Relaxed structures from a DFT study of the bcc Mo(110) / 21.4 O atoms per nm² / bcc Mo(110) junction

They can include metastable forms and reference structures, such as a clean host or a free molecule. Learned potentials proposed many of the starting structures, and made any amorphous part.

The stack (83 Mo and 12 O atoms), relaxed in r2SCAN under constraints:
95
Lattice="7.7178 0 0 2.5726 7.2764 0 0 0 37" pbc="T T F"
Mo 3.859 0 6.5
Mo 1.286 0.91 6.5
Mo 6.432 1.819 6.5
Mo 3.859 2.729 6.5
Mo 1.286 3.638 6.5
Mo 6.432 4.548 6.5
Mo 3.859 5.457 6.5
Mo 9.004 6.367 6.5
Mo 0 0 8.728
Mo 5.145 0.91 8.728
Mo 2.573 1.819 8.728
Mo 7.718 2.729 8.728
Mo 5.145 3.638 8.728
Mo 2.573 4.548 8.728
Mo 7.718 5.457 8.728
Mo 5.145 6.367 8.728
Mo 3.859 5.461 10.948
Mo 3.854 0 10.95
Mo 1.275 0.916 10.95
Mo 6.432 1.822 10.956
Mo 3.86 2.728 10.957
Mo 8.998 3.639 10.956
Mo 6.439 4.533 10.957
Mo 8.998 6.364 10.959
Mo 7.707 0.031 13.19
Mo 5.161 0.924 13.172
Mo 2.548 1.846 13.197
Mo 5.132 3.655 13.184
Mo 2.548 4.544 13.172
Mo 7.705 5.469 13.185
Mo 5.135 6.383 13.154
Mo 7.705 2.749 13.264
Mo 3.9 0.071 15.356
Mo 3.804 2.757 15.364
Mo 3.785 5.449 15.366
Mo 8.998 6.424 15.381
Mo 1.309 0.853 15.523
Mo 6.333 2.008 15.535
Mo 8.847 3.756 15.508
Mo 6.35 4.678 15.481
O 5.5 0.33 16.729
O 2.988 1.313 16.676
O 8.086 2.187 16.72
O 2.982 4.028 16.671
O 2.919 6.711 16.727
Mo 4.777 6.9 17.648
Mo 4.908 4.182 17.689
Mo 7.404 5.895 17.705
Mo 7.128 3.21 18.191
O 8.645 4.464 18.364
O 4.089 5.499 19.024
O 6.482 7.22 18.964
O 1.541 0.961 19.051
O 6.534 1.493 19.144
O 3.958 2.82 19.172
Mo 5.655 0.006 20.342
Mo 5.775 5.635 20.278
Mo 3.056 1.276 20.369
Mo 5.609 2.859 20.433
Mo 3.159 4.165 20.43
Mo 8.103 4.521 20.355
Mo 8.143 1.79 20.469
O 9.678 5.809 20.459
Mo 1.808 0.21 22.585
Mo 6.91 1.143 22.64
Mo 4.333 2.033 22.607
Mo 1.769 2.962 22.602
Mo 6.917 3.844 22.624
Mo 4.369 4.774 22.59
Mo 9.493 5.723 22.579
Mo 6.897 6.59 22.581
Mo 5.621 0.222 24.834
Mo 3.041 1.132 24.812
Mo 8.203 2.05 24.842
Mo 5.612 2.957 24.833
Mo 3.037 3.867 24.829
Mo 8.191 4.784 24.831
Mo 3.046 6.587 24.812
Mo 5.629 5.686 24.854
Mo 1.76 0.228 27.057
Mo 6.905 1.138 27.057
Mo 4.332 2.047 27.057
Mo 1.76 2.957 27.057
Mo 6.905 3.866 27.057
Mo 4.332 4.776 27.057
Mo 9.477 5.686 27.057
Mo 6.905 6.595 27.057
Mo 5.619 0.228 29.285
Mo 3.046 1.138 29.285
Mo 8.191 2.047 29.285
Mo 5.619 2.957 29.285
Mo 3.046 3.866 29.285
Mo 8.191 4.776 29.285
Mo 5.619 5.686 29.285
Mo 3.046 6.595 29.285

The stack (78 Mo and 12 O atoms), relaxed in r2SCAN under constraints:
90
Lattice="7.7178 0 0 2.5726 7.2764 0 0 0 37" pbc="T T F"
Mo 3.859 0 6.5
Mo 1.286 0.91 6.5
Mo 6.432 1.819 6.5
Mo 3.859 2.729 6.5
Mo 1.286 3.638 6.5
Mo 6.432 4.548 6.5
Mo 3.859 5.457 6.5
Mo 9.004 6.367 6.5
Mo 0 0 8.728
Mo 5.145 0.91 8.728
Mo 2.573 1.819 8.728
Mo 7.718 2.729 8.728
Mo 5.145 3.638 8.728
Mo 2.573 4.548 8.728
Mo 7.718 5.457 8.728
Mo 5.145 6.367 8.728
Mo 6.45 1.82 10.945
Mo 6.416 4.543 10.943
Mo 9.018 6.384 10.919
Mo 6.424 7.269 10.94
Mo 1.294 0.918 10.977
Mo 3.852 2.719 10.95
Mo 1.295 3.66 10.951
Mo 3.866 5.452 10.966
Mo 7.719 5.507 13.104
Mo 0.041 0.043 13.163
Mo 5.11 0.916 13.173
Mo 2.574 1.795 13.151
Mo 7.736 2.783 13.216
Mo 5.152 3.581 13.173
Mo 2.594 4.546 13.172
Mo 5.121 6.333 13.277
O 0.325 0.263 15.213
O 2.486 4.647 15.172
Mo 6.651 4.623 15.239
Mo 8.959 6.163 15.205
Mo 6.387 1.503 15.35
O 7.902 3.026 15.284
O 5.203 5.988 15.317
Mo 3.914 0.219 15.461
Mo 3.607 3.086 15.497
Mo 1.566 1.773 15.886
O 4.777 1.832 16.48
O 3.946 4.197 17.194
O 6.721 4.201 17.41
O 9.291 5.917 17.406
O 1.723 0.507 17.497
O 6.903 1.36 17.459
O 1.566 3.077 17.542
O 6.759 6.88 17.513
Mo 5.123 1.171 18.654
Mo 2.602 4.65 18.686
Mo 7.701 5.565 18.738
Mo 10.269 7.273 18.72
Mo 7.569 2.873 18.767
Mo 5.123 3.804 18.752
Mo 5.188 6.55 18.847
Mo 2.483 1.896 18.918
Mo 3.869 0.058 20.976
Mo 1.273 1.006 20.993
Mo 6.419 1.891 20.968
Mo 3.856 2.814 20.997
Mo 8.994 3.729 20.968
Mo 6.433 4.62 21.007
Mo 3.855 5.516 20.99
Mo 9.003 6.453 20.955
Mo 7.716 0.057 23.228
Mo 5.167 0.977 23.235
Mo 2.583 1.879 23.211
Mo 7.73 2.795 23.226
Mo 5.155 3.695 23.223
Mo 2.589 4.618 23.218
Mo 7.726 5.519 23.213
Mo 5.153 6.437 23.228
Mo 3.868 0.062 25.446
Mo 1.296 0.971 25.446
Mo 6.441 1.881 25.446
Mo 3.868 2.79 25.446
Mo 9.014 3.7 25.446
Mo 6.441 4.609 25.446
Mo 3.868 5.519 25.446
Mo 9.014 6.428 25.446
Mo 7.727 0.062 27.674
Mo 5.155 0.971 27.674
Mo 2.582 1.881 27.674
Mo 7.727 2.79 27.674
Mo 5.155 3.7 27.674
Mo 2.582 4.609 27.674
Mo 7.727 5.519 27.674
Mo 5.155 6.428 27.674

The stack (83 Mo and 12 O atoms), relaxed in r2SCAN under constraints:
95
Lattice="7.7178 0 0 2.5726 7.2764 0 0 0 37" pbc="T T F"
Mo 3.859 0 6.5
Mo 1.286 0.91 6.5
Mo 6.432 1.819 6.5
Mo 3.859 2.729 6.5
Mo 1.286 3.638 6.5
Mo 6.432 4.548 6.5
Mo 3.859 5.457 6.5
Mo 9.004 6.367 6.5
Mo 0 0 8.728
Mo 5.145 0.91 8.728
Mo 2.573 1.819 8.728
Mo 7.718 2.729 8.728
Mo 5.145 3.638 8.728
Mo 2.573 4.548 8.728
Mo 7.718 5.457 8.728
Mo 5.145 6.367 8.728
Mo 6.435 1.818 10.946
Mo 3.859 5.457 10.949
Mo 3.855 0.001 10.956
Mo 1.278 0.912 10.951
Mo 3.861 2.726 10.953
Mo 1.29 3.636 10.96
Mo 6.432 4.54 10.953
Mo 9.005 6.367 10.957
Mo 5.169 0.889 13.204
Mo 2.581 1.793 13.224
Mo 7.733 2.683 13.218
Mo 5.158 3.606 13.179
Mo 2.582 4.523 13.202
Mo 7.757 5.43 13.188
Mo 5.149 6.356 13.157
Mo 2.589 7.252 13.192
Mo 6.426 4.424 15.292
Mo 6.563 7.199 15.293
Mo 1.354 3.55 15.446
Mo 3.893 5.404 15.363
Mo 9.054 6.294 15.414
Mo 1.323 0.838 15.464
Mo 6.546 1.624 15.492
Mo 3.904 2.614 15.453
O 2.253 2.238 16.624
O 4.735 1.245 16.705
O 7.327 3.189 16.698
O 2.335 5.141 16.733
O 4.856 4.156 16.795
O 7.252 5.839 16.777
O 4.573 6.914 17.033
Mo 6.491 4.357 18.208
Mo 3.941 5.429 18.307
Mo 6.286 7.064 18.254
O 0.626 1.686 19.131
O 5.717 2.646 19.094
O 3.24 3.63 19.097
O 8.349 4.495 19.102
O 8.225 7.165 19.075
Mo 2.312 1.936 20.245
Mo 7.56 0.188 20.253
Mo 7.394 3.044 20.294
Mo 4.882 1.186 20.412
Mo 2.264 4.789 20.43
Mo 4.888 6.588 20.419
Mo 4.799 3.861 20.472
Mo 7.493 5.78 20.459
Mo 0.973 1.217 22.545
Mo 3.556 0.307 22.638
Mo 6.138 2.113 22.622
Mo 3.523 3.016 22.635
Mo 8.697 3.926 22.626
Mo 3.545 5.754 22.642
Mo 8.713 6.688 22.634
Mo 6.126 4.843 22.672
Mo 7.402 0.313 24.861
Mo 4.826 1.222 24.859
Mo 2.252 2.131 24.862
Mo 7.406 3.034 24.866
Mo 4.827 3.953 24.867
Mo 2.255 4.863 24.862
Mo 7.4 5.771 24.868
Mo 4.814 6.697 24.862
Mo 3.54 0.315 27.089
Mo 0.967 1.225 27.089
Mo 6.113 2.134 27.089
Mo 3.54 3.044 27.089
Mo 8.685 3.953 27.089
Mo 6.113 4.863 27.089
Mo 3.54 5.773 27.089
Mo 8.685 6.682 27.089
Mo 7.399 0.315 29.317
Mo 4.826 1.225 29.317
Mo 2.254 2.134 29.317
Mo 7.399 3.044 29.317
Mo 4.826 3.953 29.317
Mo 2.254 4.863 29.317
Mo 7.399 5.773 29.317
Mo 4.826 6.682 29.317

One of the parted halves (44 Mo and 6 O atoms), relaxed in r2SCAN with the first 16 atoms held:
50
Lattice="7.7178 0 0 2.5726 7.2764 0 0 0 37" pbc="T T F"
Mo 3.859 0 6.5
Mo 1.286 0.91 6.5
Mo 6.432 1.819 6.5
Mo 3.859 2.729 6.5
Mo 1.286 3.638 6.5
Mo 6.432 4.548 6.5
Mo 3.859 5.457 6.5
Mo 9.004 6.367 6.5
Mo 0 0 8.728
Mo 5.145 0.91 8.728
Mo 2.573 1.819 8.728
Mo 7.718 2.729 8.728
Mo 5.145 3.638 8.728
Mo 2.573 4.548 8.728
Mo 7.718 5.457 8.728
Mo 5.145 6.367 8.728
Mo 3.857 2.732 10.944
Mo 9.006 6.362 10.941
Mo 1.287 0.907 10.967
Mo 6.427 1.809 10.953
Mo 1.29 3.631 10.955
Mo 6.424 4.541 10.957
Mo 3.85 5.454 10.961
Mo 6.43 7.274 10.959
Mo 5.123 0.932 13.129
Mo 0.025 0 13.193
Mo 2.566 1.799 13.196
Mo 7.713 2.731 13.199
Mo 5.111 3.634 13.185
Mo 2.6 4.529 13.182
Mo 7.751 5.461 13.164
Mo 5.141 6.332 13.218
Mo 9.002 6.471 15.256
Mo 1.263 0.948 15.38
Mo 6.394 1.824 15.41
Mo 1.331 3.633 15.402
Mo 6.437 4.52 15.377
Mo 6.423 7.211 15.387
Mo 3.856 2.626 15.49
Mo 3.882 5.43 15.667
O 1.932 5.222 16.764
Mo 7.73 2.612 17.437
Mo 7.769 5.408 17.413
O 1.221 1.09 17.596
O 3.787 2.375 17.583
Mo 5.084 3.693 17.553
Mo 5.388 7.24 17.664
O 4.405 5.578 17.786
O 6.784 3.997 18.539
O 6.892 6.741 18.605

One of the parted halves (40 Mo and 6 O atoms), relaxed in r2SCAN with the first 16 atoms held:
46
Lattice="7.7178 0 0 2.5726 7.2764 0 0 0 37" pbc="T T F"
Mo 1.728 0.29 27.138
Mo 6.873 1.199 27.138
Mo 4.3 2.109 27.138
Mo 1.728 3.019 27.138
Mo 6.873 3.928 27.138
Mo 4.3 4.838 27.138
Mo 9.445 5.747 27.138
Mo 6.873 6.657 27.138
Mo 5.587 0.29 29.366
Mo 3.014 1.199 29.366
Mo 8.159 2.109 29.366
Mo 5.587 3.019 29.366
Mo 3.014 3.928 29.366
Mo 8.159 4.838 29.366
Mo 5.587 5.747 29.366
Mo 3.014 6.657 29.366
O 4.094 2.396 19.248
O 1.45 0.745 19.263
O 1.418 3.455 19.279
O 6.533 4.339 19.263
O 3.988 5.271 19.278
O 9.069 6.277 19.284
Mo 3.098 1.074 20.402
Mo 5.672 2.895 20.402
Mo 3.079 3.832 20.389
Mo 8.162 4.806 20.396
Mo 3.042 6.641 20.396
Mo 8.246 2.063 20.492
Mo 5.596 5.646 20.491
Mo 5.631 0.223 20.574
Mo 1.752 2.983 22.635
Mo 4.327 4.807 22.636
Mo 1.747 0.257 22.68
Mo 6.886 1.172 22.677
Mo 4.312 2.092 22.685
Mo 6.897 3.901 22.681
Mo 9.473 5.709 22.68
Mo 6.896 6.638 22.678
Mo 5.586 0.289 24.917
Mo 3.012 1.198 24.908
Mo 8.158 2.105 24.92
Mo 5.588 3.019 24.908
Mo 3.016 3.924 24.929
Mo 8.168 4.831 24.901
Mo 5.588 5.746 24.921
Mo 3.017 6.646 24.901

One of the parted halves (40 Mo and 5 O atoms), relaxed in r2SCAN with the first 16 atoms held:
45
Lattice="7.7178 0 0 2.5726 7.2764 0 0 0 37" pbc="T T F"
Mo 3.859 0 6.5
Mo 1.286 0.91 6.5
Mo 6.432 1.819 6.5
Mo 3.859 2.729 6.5
Mo 1.286 3.638 6.5
Mo 6.432 4.548 6.5
Mo 3.859 5.457 6.5
Mo 9.004 6.367 6.5
Mo 0 0 8.728
Mo 5.145 0.91 8.728
Mo 2.573 1.819 8.728
Mo 7.718 2.729 8.728
Mo 5.145 3.638 8.728
Mo 2.573 4.548 8.728
Mo 7.718 5.457 8.728
Mo 5.145 6.367 8.728
Mo 1.285 0.909 10.946
Mo 3.862 2.729 10.945
Mo 6.429 4.547 10.941
Mo 9.006 6.37 10.942
Mo 3.86 0 10.967
Mo 6.432 1.825 10.961
Mo 8.999 3.646 10.972
Mo 3.853 5.459 10.961
Mo 7.698 0.028 13.212
Mo 5.136 0.936 13.177
Mo 2.556 1.839 13.204
Mo 7.696 2.761 13.182
Mo 5.122 3.663 13.21
Mo 2.551 4.579 13.181
Mo 7.694 5.485 13.246
Mo 5.125 6.385 13.176
Mo 1.227 0.953 15.307
Mo 3.839 2.801 15.308
Mo 3.764 0.136 15.44
Mo 6.407 4.632 15.393
Mo 8.936 6.42 15.393
Mo 6.378 1.875 15.47
Mo 8.99 3.657 15.459
Mo 3.826 5.525 15.471
O 5.413 0.517 16.594
O 8.052 2.206 16.585
O 2.955 4.06 16.586
O 8.033 5.016 16.573
O 5.427 5.985 16.594

One of the parted halves (44 Mo and 7 O atoms), relaxed in r2SCAN with the first 16 atoms held:
51
Lattice="7.7178 0 0 2.5726 7.2764 0 0 0 37" pbc="T T F"
Mo 1.728 0.29 27.138
Mo 6.873 1.199 27.138
Mo 4.3 2.109 27.138
Mo 1.728 3.019 27.138
Mo 6.873 3.928 27.138
Mo 4.3 4.838 27.138
Mo 9.445 5.747 27.138
Mo 6.873 6.657 27.138
Mo 5.587 0.29 29.366
Mo 3.014 1.199 29.366
Mo 8.159 2.109 29.366
Mo 5.587 3.019 29.366
Mo 3.014 3.928 29.366
Mo 8.159 4.838 29.366
Mo 5.587 5.747 29.366
Mo 3.014 6.657 29.366
O 5.344 3.54 17.208
O 5.13 6.198 17.344
O 7.719 4.798 18.04
Mo 6.846 3.126 18.145
O 8.315 1.903 18.199
O 5.657 0.544 18.322
Mo 6.867 6.59 18.321
Mo 1.684 0.319 18.434
Mo 4.3 4.705 18.469
O 2.339 5.122 19.109
O 3.815 2.79 19.196
Mo 8.167 4.847 20.196
Mo 5.624 0.325 20.391
Mo 3.053 1.218 20.381
Mo 5.608 3.049 20.378
Mo 3.007 6.647 20.434
Mo 8.172 2.086 20.521
Mo 5.615 5.757 20.496
Mo 2.972 3.924 20.668
Mo 6.885 1.219 22.648
Mo 6.878 3.96 22.648
Mo 1.742 0.276 22.677
Mo 4.319 2.094 22.722
Mo 1.706 3.011 22.688
Mo 4.282 4.828 22.695
Mo 9.415 5.767 22.713
Mo 6.906 6.668 22.667
Mo 5.589 0.292 24.921
Mo 3.022 1.205 24.911
Mo 8.158 2.111 24.908
Mo 5.592 3.015 24.898
Mo 3.015 3.933 24.93
Mo 8.164 4.843 24.906
Mo 5.598 5.753 24.919
Mo 3.011 6.665 24.906

One of the parted halves (44 Mo and 5 O atoms), relaxed in r2SCAN with the first 16 atoms held:
49
Lattice="7.7178 0 0 2.5726 7.2764 0 0 0 37" pbc="T T F"
Mo 3.859 0 6.5
Mo 1.286 0.91 6.5
Mo 6.432 1.819 6.5
Mo 3.859 2.729 6.5
Mo 1.286 3.638 6.5
Mo 6.432 4.548 6.5
Mo 3.859 5.457 6.5
Mo 9.004 6.367 6.5
Mo 0 0 8.728
Mo 5.145 0.91 8.728
Mo 2.573 1.819 8.728
Mo 7.718 2.729 8.728
Mo 5.145 3.638 8.728
Mo 2.573 4.548 8.728
Mo 7.718 5.457 8.728
Mo 5.145 6.367 8.728
Mo 6.428 1.81 10.942
Mo 1.291 3.629 10.949
Mo 6.425 4.537 10.948
Mo 3.852 0.002 10.972
Mo 1.279 0.908 10.967
Mo 3.847 2.734 10.951
Mo 3.856 5.454 10.958
Mo 9 6.361 10.952
Mo 5.121 0.939 13.149
Mo 0.014 0.004 13.17
Mo 2.554 1.815 13.23
Mo 7.718 2.733 13.2
Mo 5.129 3.617 13.164
Mo 2.598 4.554 13.206
Mo 7.746 5.45 13.18
Mo 5.13 6.334 13.18
Mo 8.973 6.45 15.292
Mo 6.45 7.248 15.342
Mo 1.325 0.793 15.402
Mo 6.454 1.801 15.398
Mo 6.363 4.55 15.401
Mo 3.783 5.362 15.443
Mo 3.879 2.677 15.499
Mo 8.995 3.62 15.488
O 1.897 5.193 16.777
Mo 7.873 2.513 17.386
Mo 7.608 5.667 17.406
Mo 5.507 3.644 17.523
Mo 3.194 0.838 17.613
O 1.288 0.908 17.68
O 3.806 2.632 17.719
O 7.176 3.95 18.566
O 6.749 6.897 18.631

One of the parted halves (40 Mo and 7 O atoms), relaxed in r2SCAN with the first 16 atoms held:
47
Lattice="7.7178 0 0 2.5726 7.2764 0 0 0 37" pbc="T T F"
Mo 1.728 0.29 27.138
Mo 6.873 1.199 27.138
Mo 4.3 2.109 27.138
Mo 1.728 3.019 27.138
Mo 6.873 3.928 27.138
Mo 4.3 4.838 27.138
Mo 9.445 5.747 27.138
Mo 6.873 6.657 27.138
Mo 5.587 0.29 29.366
Mo 3.014 1.199 29.366
Mo 8.159 2.109 29.366
Mo 5.587 3.019 29.366
Mo 3.014 3.928 29.366
Mo 8.159 4.838 29.366
Mo 5.587 5.747 29.366
Mo 3.014 6.657 29.366
O 1.424 0.713 19.261
O 6.544 1.648 19.269
O 4.018 2.519 19.286
O 1.409 3.473 19.269
O 4.065 5.224 19.252
O 9.146 6.146 19.287
O 6.582 7.004 19.252
Mo 5.639 0.19 20.424
Mo 3.064 1.093 20.417
Mo 8.176 2.078 20.383
Mo 3.085 3.841 20.423
Mo 5.665 5.631 20.392
Mo 3.092 6.569 20.418
Mo 5.625 2.916 20.495
Mo 8.238 4.762 20.497
Mo 1.754 0.255 22.647
Mo 6.903 1.166 22.676
Mo 4.327 2.084 22.66
Mo 1.751 2.98 22.675
Mo 6.892 3.902 22.692
Mo 4.321 4.813 22.676
Mo 9.463 5.714 22.66
Mo 6.891 6.631 22.676
Mo 5.592 0.287 24.908
Mo 3.015 1.193 24.924
Mo 8.165 2.101 24.913
Mo 5.589 3.019 24.917
Mo 3.015 3.922 24.908
Mo 8.155 4.833 24.916
Mo 5.585 5.748 24.92
Mo 3.017 6.651 24.923

One of the parted halves (45 Mo and 7 O atoms), relaxed in r2SCAN with the first 16 atoms held:
52
Lattice="7.7178 0 0 2.5726 7.2764 0 0 0 37" pbc="T T F"
Mo 3.859 0 6.5
Mo 1.286 0.91 6.5
Mo 6.432 1.819 6.5
Mo 3.859 2.729 6.5
Mo 1.286 3.638 6.5
Mo 6.432 4.548 6.5
Mo 3.859 5.457 6.5
Mo 9.004 6.367 6.5
Mo 0 0 8.728
Mo 5.145 0.91 8.728
Mo 2.573 1.819 8.728
Mo 7.718 2.729 8.728
Mo 5.145 3.638 8.728
Mo 2.573 4.548 8.728
Mo 7.718 5.457 8.728
Mo 5.145 6.367 8.728
Mo 6.442 4.553 10.942
Mo 3.863 0.006 10.962
Mo 1.295 0.916 10.961
Mo 6.436 1.82 10.957
Mo 3.862 2.735 10.958
Mo 1.29 3.644 10.961
Mo 3.861 5.467 10.964
Mo 9.016 6.371 10.951
Mo 7.724 0.026 13.215
Mo 5.16 0.888 13.16
Mo 2.555 1.823 13.202
Mo 7.727 2.751 13.186
Mo 5.125 3.635 13.176
Mo 2.565 4.562 13.188
Mo 7.739 5.472 13.18
Mo 5.143 6.367 13.171
Mo 3.915 2.707 15.338
Mo 3.852 0.036 15.415
Mo 6.448 1.886 15.386
Mo 6.45 4.585 15.359
Mo 3.85 5.514 15.42
Mo 1.313 0.879 15.45
Mo 1.343 3.72 15.489
Mo 9.005 6.438 15.494
O 3.055 3.991 16.7
Mo 7.648 2.574 17.487
Mo 4.974 3.913 17.54
Mo 7.427 5.426 17.529
Mo 5.217 1.044 17.592
O 1.215 1.093 17.64
O 8.955 6.682 17.568
Mo 4.936 6.809 17.87
O 4.441 2.339 18.646
O 6.696 3.928 18.614
O 4.234 5.403 18.74
O 6.609 6.942 18.747

One of the parted halves (39 Mo and 5 O atoms), relaxed in r2SCAN with the first 16 atoms held:
44
Lattice="7.7178 0 0 2.5726 7.2764 0 0 0 37" pbc="T T F"
Mo 1.728 0.29 27.138
Mo 6.873 1.199 27.138
Mo 4.3 2.109 27.138
Mo 1.728 3.019 27.138
Mo 6.873 3.928 27.138
Mo 4.3 4.838 27.138
Mo 9.445 5.747 27.138
Mo 6.873 6.657 27.138
Mo 5.587 0.29 29.366
Mo 3.014 1.199 29.366
Mo 8.159 2.109 29.366
Mo 5.587 3.019 29.366
Mo 3.014 3.928 29.366
Mo 8.159 4.838 29.366
Mo 5.587 5.747 29.366
Mo 3.014 6.657 29.366
O 1.55 3.265 19.391
O 6.519 4.631 19.351
O 8.9 6.314 19.352
O 1.92 0.278 20.308
O 4.247 1.921 20.322
Mo 5.812 3.172 20.482
Mo 8.236 4.728 20.492
Mo 2.793 6.497 20.482
Mo 5.448 0.355 20.558
Mo 8.295 1.966 20.563
Mo 3.096 3.752 20.566
Mo 5.566 5.901 20.553
Mo 1.742 0.333 22.678
Mo 6.849 1.175 22.661
Mo 4.256 2.112 22.671
Mo 1.731 3.013 22.717
Mo 6.884 3.891 22.671
Mo 4.328 4.853 22.661
Mo 9.475 5.727 22.675
Mo 6.898 6.615 22.673
Mo 5.596 0.286 24.91
Mo 3.022 1.19 24.882
Mo 8.148 2.107 24.925
Mo 5.568 3.005 24.906
Mo 3.017 3.935 24.924
Mo 8.162 4.837 24.945
Mo 5.584 5.733 24.909
Mo 3.035 6.672 24.907

One of the parted halves (45 Mo and 6 O atoms), relaxed in r2SCAN with the first 16 atoms held:
51
Lattice="7.7178 0 0 2.5726 7.2764 0 0 0 37" pbc="T T F"
Mo 3.859 0 6.5
Mo 1.286 0.91 6.5
Mo 6.432 1.819 6.5
Mo 3.859 2.729 6.5
Mo 1.286 3.638 6.5
Mo 6.432 4.548 6.5
Mo 3.859 5.457 6.5
Mo 9.004 6.367 6.5
Mo 0 0 8.728
Mo 5.145 0.91 8.728
Mo 2.573 1.819 8.728
Mo 7.718 2.729 8.728
Mo 5.145 3.638 8.728
Mo 2.573 4.548 8.728
Mo 7.718 5.457 8.728
Mo 5.145 6.367 8.728
Mo 3.853 0.003 10.95
Mo 6.427 1.813 10.95
Mo 1.28 0.906 10.964
Mo 3.852 2.733 10.958
Mo 1.285 3.634 10.955
Mo 6.432 4.543 10.956
Mo 3.847 5.455 10.959
Mo 9.004 6.357 10.958
Mo 0.009 0.006 13.197
Mo 5.158 0.912 13.154
Mo 2.57 1.803 13.184
Mo 7.729 2.743 13.2
Mo 5.115 3.637 13.165
Mo 2.567 4.556 13.202
Mo 7.734 5.476 13.159
Mo 5.134 6.34 13.17
Mo 1.328 0.854 15.429
Mo 6.446 1.875 15.355
Mo 8.975 3.655 15.406
Mo 6.42 4.573 15.402
Mo 3.819 5.414 15.431
Mo 6.452 7.269 15.353
Mo 3.778 2.687 15.454
Mo 9.027 6.39 15.517
Mo 5.22 1.129 17.456
Mo 7.83 2.452 17.46
O 3.722 2.578 17.527
Mo 5.248 3.811 17.542
O 3.804 5.278 17.501
Mo 5.245 6.616 17.519
O 1.259 0.964 17.586
Mo 7.567 5.504 17.619
O 9.051 6.763 17.559
O 7.034 3.883 18.594
O 6.747 7.154 18.699

One of the parted halves (39 Mo and 6 O atoms), relaxed in r2SCAN with the first 16 atoms held:
45
Lattice="7.7178 0 0 2.5726 7.2764 0 0 0 37" pbc="T T F"
Mo 1.728 0.29 27.138
Mo 6.873 1.199 27.138
Mo 4.3 2.109 27.138
Mo 1.728 3.019 27.138
Mo 6.873 3.928 27.138
Mo 4.3 4.838 27.138
Mo 9.445 5.747 27.138
Mo 6.873 6.657 27.138
Mo 5.587 0.29 29.366
Mo 3.014 1.199 29.366
Mo 8.159 2.109 29.366
Mo 5.587 3.019 29.366
Mo 3.014 3.928 29.366
Mo 8.159 4.838 29.366
Mo 5.587 5.747 29.366
Mo 3.014 6.657 29.366
O 6.574 1.76 19.31
O 8.947 6.272 19.345
O 1.568 3.221 19.356
O 6.527 4.662 19.363
O 1.914 0.282 20.362
O 4.183 1.904 20.399
Mo 8.222 1.907 20.416
Mo 5.483 0.347 20.482
Mo 5.74 3.2 20.472
Mo 8.247 4.689 20.487
Mo 2.833 6.392 20.499
Mo 3.039 3.736 20.59
Mo 5.624 5.928 20.581
Mo 1.718 0.356 22.645
Mo 6.849 1.179 22.651
Mo 4.253 2.082 22.651
Mo 1.718 3.009 22.731
Mo 6.879 3.888 22.674
Mo 4.327 4.848 22.691
Mo 9.47 5.72 22.678
Mo 6.896 6.602 22.69
Mo 5.592 0.288 24.911
Mo 3.02 1.19 24.885
Mo 8.151 2.106 24.927
Mo 5.568 3.002 24.911
Mo 3.024 3.937 24.922
Mo 5.586 5.744 24.898
Mo 3.028 6.677 24.908
Mo 8.159 4.834 24.953

One of the parted halves (40 Mo and 7 O atoms), relaxed in r2SCAN with the first 16 atoms held:
47
Lattice="7.7178 0 0 2.5726 7.2764 0 0 0 37" pbc="T T F"
Mo 3.859 0 6.5
Mo 1.286 0.91 6.5
Mo 6.432 1.819 6.5
Mo 3.859 2.729 6.5
Mo 1.286 3.638 6.5
Mo 6.432 4.548 6.5
Mo 3.859 5.457 6.5
Mo 9.004 6.367 6.5
Mo 0 0 8.728
Mo 5.145 0.91 8.728
Mo 2.573 1.819 8.728
Mo 7.718 2.729 8.728
Mo 5.145 3.638 8.728
Mo 2.573 4.548 8.728
Mo 7.718 5.457 8.728
Mo 5.145 6.367 8.728
Mo 3.857 0.001 10.947
Mo 1.29 0.904 10.943
Mo 3.861 2.723 10.942
Mo 6.434 4.548 10.95
Mo 6.436 1.816 10.959
Mo 1.291 3.63 10.954
Mo 3.859 5.451 10.958
Mo 9.001 6.362 10.951
Mo 5.163 0.884 13.19
Mo 2.598 1.785 13.22
Mo 7.747 2.695 13.191
Mo 5.171 3.614 13.207
Mo 2.596 4.508 13.192
Mo 7.736 5.431 13.175
Mo 5.166 6.342 13.19
Mo 2.59 7.243 13.207
Mo 1.365 0.822 15.449
Mo 6.483 1.72 15.444
Mo 3.908 2.621 15.449
Mo 6.469 4.445 15.371
Mo 3.928 5.371 15.445
Mo 9.083 6.293 15.37
Mo 1.303 3.607 15.483
Mo 6.508 7.16 15.475
O 7.418 0.399 16.58
O 4.853 1.256 16.615
O 2.267 2.243 16.607
O 7.389 3.178 16.598
O 4.862 4.048 16.581
O 2.253 5.003 16.598
O 4.909 6.753 16.616

One of the parted halves (44 Mo and 5 O atoms), relaxed in r2SCAN with the first 16 atoms held:
49
Lattice="7.7178 0 0 2.5726 7.2764 0 0 0 37" pbc="T T F"
Mo 1.728 0.29 27.138
Mo 6.873 1.199 27.138
Mo 4.3 2.109 27.138
Mo 1.728 3.019 27.138
Mo 6.873 3.928 27.138
Mo 4.3 4.838 27.138
Mo 9.445 5.747 27.138
Mo 6.873 6.657 27.138
Mo 5.587 0.29 29.366
Mo 3.014 1.199 29.366
Mo 8.159 2.109 29.366
Mo 5.587 3.019 29.366
Mo 3.014 3.928 29.366
Mo 8.159 4.838 29.366
Mo 5.587 5.747 29.366
Mo 3.014 6.657 29.366
O 3.453 0.657 17.411
O 5.152 3.566 17.41
O 8.158 2.107 18.151
Mo 1.776 0.678 18.315
Mo 6.828 3.535 18.312
O 8.137 4.969 18.29
O 3.034 6.526 18.293
Mo 4.317 4.965 18.412
Mo 6.86 6.534 18.412
Mo 8.16 2.108 20.408
Mo 8.23 4.852 20.404
Mo 5.587 5.748 20.423
Mo 2.944 6.642 20.405
Mo 5.548 0.305 20.509
Mo 3.008 1.198 20.524
Mo 5.593 3.021 20.523
Mo 3.053 3.913 20.509
Mo 1.728 0.28 22.653
Mo 6.899 1.203 22.678
Mo 4.301 2.109 22.732
Mo 1.703 3.015 22.678
Mo 6.873 3.938 22.652
Mo 4.277 4.839 22.687
Mo 9.446 5.747 22.688
Mo 6.897 6.656 22.688
Mo 5.589 0.285 24.919
Mo 3.015 1.204 24.907
Mo 8.159 2.109 24.886
Mo 5.585 3.015 24.907
Mo 3.011 3.933 24.919
Mo 8.161 4.841 24.916
Mo 5.587 5.747 24.914
Mo 3.012 6.653 24.916
